Relaxed surfaces of LaMnSi2 (Cmcm)

Miller indices refer to the conventional cell with roughly a = 4.2 Å, b = 17.7 Å, c = 4.1 Å. A slab's termination, or an adsorbate's site, needn't be the most stable one. Unless it was free, the lattice is the bulk crystal's, which may come from another functional.

A (150) slab (16 La, 16 Mn and 32 Si atoms), relaxed in r2SCAN:
64
Lattice="4.1596 0 0 0 27.7214 0 0 0 25.1975" pbc="T T F"
Si 1.04 1.34 7.987
Si 1.04 15.2 7.987
Mn 3.12 7.244 8.054
Mn 3.12 21.105 8.054
Si 3.12 9.685 8.23
Si 3.12 23.545 8.23
La 3.12 3.677 8.533
La 1.04 11.98 8.517
La 3.12 17.538 8.533
La 1.04 25.84 8.517
Si 3.12 0.446 8.804
Si 3.12 14.306 8.804
Si 1.04 6.131 8.871
Si 1.04 19.992 8.871
Mn 1.04 8.701 9.228
Mn 1.04 22.562 9.228
Mn 3.12 10.345 10.635
Mn 3.12 24.206 10.635
Si 1.04 4.576 10.713
Si 1.04 18.436 10.713
Si 3.12 12.858 10.816
Si 3.12 26.718 10.816
La 1.04 1.426 11.195
La 1.04 15.286 11.195
La 3.12 6.997 11.294
La 3.12 20.858 11.294
Si 3.12 3.821 11.626
Si 3.12 17.681 11.626
Si 1.04 9.443 11.682
Si 1.04 23.304 11.682
Mn 1.04 11.971 11.925
Mn 1.04 25.831 11.925
Mn 3.12 13.593 13.272
Mn 3.12 27.454 13.272
Si 3.12 2.26 13.515
Si 3.12 16.12 13.515
Si 1.04 7.882 13.571
Si 1.04 21.743 13.571
La 1.04 4.706 13.903
La 1.04 18.566 13.903
La 3.12 10.277 14.002
La 3.12 24.138 14.002
Si 1.04 12.706 14.381
Si 1.04 26.567 14.381
Si 3.12 7.127 14.484
Si 3.12 20.988 14.484
Mn 1.04 1.358 14.563
Mn 1.04 15.219 14.563
Mn 3.12 3.002 15.97
Mn 3.12 16.862 15.97
Si 3.12 5.572 16.326
Si 3.12 19.433 16.326
Si 1.04 11.258 16.394
Si 1.04 25.118 16.394
La 1.04 8.026 16.664
La 3.12 13.584 16.681
La 1.04 21.887 16.664
La 3.12 27.445 16.681
Si 1.04 2.018 16.968
Si 1.04 15.879 16.968
Mn 1.04 4.459 17.143
Mn 1.04 18.32 17.143
Si 3.12 10.363 17.211
Si 3.12 24.224 17.211

A (061) slab (20 La, 20 Mn and 40 Si atoms), relaxed in r2SCAN:
80
Lattice="4.2679 0 0 0 30.5941 0 0 0 26.4421" pbc="T T F"
Si 2.134 9.313 7.929
Si 0 24.61 7.929
Mn 2.134 11.766 7.988
Mn 0 27.063 7.988
La 0 6.966 8.083
La 2.134 22.263 8.083
Si 2.134 4.673 8.282
Si 0 19.971 8.282
Si 2.134 2.285 8.474
Si 0 17.582 8.474
Si 0 12.829 8.83
La 2.134 15.259 8.759
Si 2.134 28.126 8.83
La 0 30.556 8.759
Mn 0 10.229 8.95
Mn 2.134 25.526 8.95
Si 2.134 6.03 10.288
Mn 2.134 8.543 10.276
Si 0 21.327 10.288
Mn 0 23.84 10.276
La 0 3.622 10.402
La 2.134 18.919 10.402
Si 2.134 1.291 10.639
Si 0 16.588 10.639
Si 0 14.198 10.834
Si 2.134 29.495 10.834
La 2.134 11.782 11.195
La 0 27.079 11.195
Mn 0 6.86 11.43
Si 0 9.368 11.371
Mn 2.134 22.157 11.43
Si 2.134 24.665 11.371
Mn 2.134 5.162 12.639
Mn 0 20.459 12.639
Si 2.134 2.651 12.678
Si 0 17.948 12.678
La 0 0.221 12.803
La 2.134 15.518 12.803
Si 0 13.157 13.053
Si 2.134 28.454 13.053
Si 0 10.758 13.389
Si 2.134 26.055 13.389
La 2.134 8.397 13.639
La 0 23.694 13.639
Mn 0 3.456 13.803
Si 0 5.967 13.764
Mn 2.134 18.753 13.803
Si 2.134 21.264 13.764
Mn 2.134 1.758 15.012
Mn 0 17.056 15.012
Si 0 14.548 15.071
Si 2.134 29.845 15.071
La 2.134 12.133 15.247
La 0 27.43 15.247
Si 0 9.717 15.608
Si 2.134 25.014 15.608
Si 0 7.328 15.803
Si 2.134 22.625 15.803
La 2.134 4.996 16.04
La 0 20.293 16.04
Mn 0 0.076 16.166
Si 0 2.588 16.154
Mn 2.134 15.373 16.166
Si 2.134 17.885 16.154
Mn 0 13.687 17.492
Mn 2.134 28.984 17.492
Si 0 11.086 17.612
Si 2.134 26.383 17.612
La 2.134 8.657 17.683
La 0 23.954 17.683
Si 0 6.333 17.969
Si 2.134 21.63 17.969
Si 0 3.945 18.16
Si 2.134 19.242 18.16
La 2.134 1.653 18.359
La 0 16.95 18.359
Mn 2.134 12.149 18.454
Si 2.134 14.603 18.513
Mn 0 27.446 18.454
Si 0 29.9 18.513

A (010) slab (4 La, 4 Mn and 8 Si atoms, net moment 0.1 μB), relaxed in r2SCAN with the first 7 atoms held:
16
Lattice="4.1596 0 0 0 4.2679 0 0 0 32.0374" pbc="T T F"
Si 3.12 0 13.021
Si 1.04 0 14.197
La 3.12 2.134 15.37
Si 1.04 0 16.667
Mn 3.12 0 18.048
Mn 1.04 2.134 18.018
Si 3.12 2.134 19.398
Si 1.04 2.134 8.093
Mn 1.04 0 9.196
Mn 3.12 2.134 9.246
Si 3.12 0 10.589
La 1.04 2.134 11.829
La 1.04 0 20.687
Si 3.12 2.134 21.883
Si 1.04 2.134 23.158
La 3.12 0 24.035

A (170) slab (20 La, 20 Mn and 40 Si atoms, net moment 0.3 μB), relaxed in r2SCAN with the first 40 atoms held:
80
Lattice="4.1596 0 0 0 34.7223 0 0 0 28.7392" pbc="T T F"
Mn 1.04 7.918 12.145
Mn 1.04 25.279 12.145
Si 1.04 0.463 12.17
La 3.12 2.896 12.248
Si 1.04 5.394 12.219
Si 1.04 17.824 12.17
La 3.12 20.258 12.248
Si 1.04 22.755 12.219
Si 3.12 12.294 13.132
La 1.04 14.791 13.103
Si 3.12 29.655 13.132
La 1.04 32.152 13.103
Mn 3.12 9.769 13.207
Si 3.12 17.225 13.182
Mn 3.12 27.13 13.207
Si 3.12 34.586 13.182
Si 1.04 4.135 14.345
Mn 1.04 11.59 14.32
Si 1.04 21.496 14.345
Mn 1.04 28.951 14.32
La 3.12 6.569 14.423
Si 1.04 9.066 14.394
La 3.12 23.93 14.423
Si 1.04 26.427 14.394
La 1.04 1.102 15.278
Si 3.12 15.966 15.307
La 1.04 18.463 15.278
Si 3.12 33.327 15.307
Si 3.12 3.536 15.357
Mn 3.12 13.441 15.382
Si 3.12 20.897 15.357
Mn 3.12 30.802 15.382
Si 1.04 7.807 16.52
Mn 1.04 15.262 16.495
Si 1.04 25.168 16.52
Mn 1.04 32.623 16.495
La 3.12 10.241 16.598
Si 1.04 12.738 16.569
La 3.12 27.602 16.598
Si 1.04 30.099 16.569
Si 1.04 27.843 7.8
La 3.12 30.088 8.064
Si 3.12 27.076 8.72
Si 3.12 22.42 8.805
La 1.04 24.74 8.782
Mn 3.12 19.979 9.042
Mn 1.04 21.607 9.928
Si 1.04 31.553 9.86
Si 1.04 14.189 9.969
Si 1.04 19.019 10.048
La 3.12 16.566 10.14
La 3.12 33.82 10.249
La 1.04 11.074 10.94
Si 3.12 13.405 10.9
Si 3.12 25.975 10.924
Si 3.12 8.742 10.964
La 1.04 28.46 10.958
Si 3.12 30.889 10.99
Mn 3.12 23.464 11.072
Mn 3.12 6.319 11.224
La 1.04 4.76 17.381
Si 3.12 2.323 17.479
Mn 3.12 17.152 17.507
Si 3.12 19.673 17.454
La 1.04 22.148 17.459
Si 3.12 7.191 17.568
Si 3.12 24.596 17.568
Mn 3.12 34.456 17.612
Mn 1.04 1.354 18.476
Si 1.04 16.578 18.51
Mn 1.04 18.966 18.641
Si 1.04 28.994 18.79
La 3.12 31.317 18.762
Si 1.04 33.642 18.758
La 1.04 25.871 19.572
Mn 3.12 20.838 19.7
Si 3.12 23.414 19.657
Si 3.12 28.225 19.728
Si 1.04 20.164 20.702
Mn 1.04 22.551 20.706
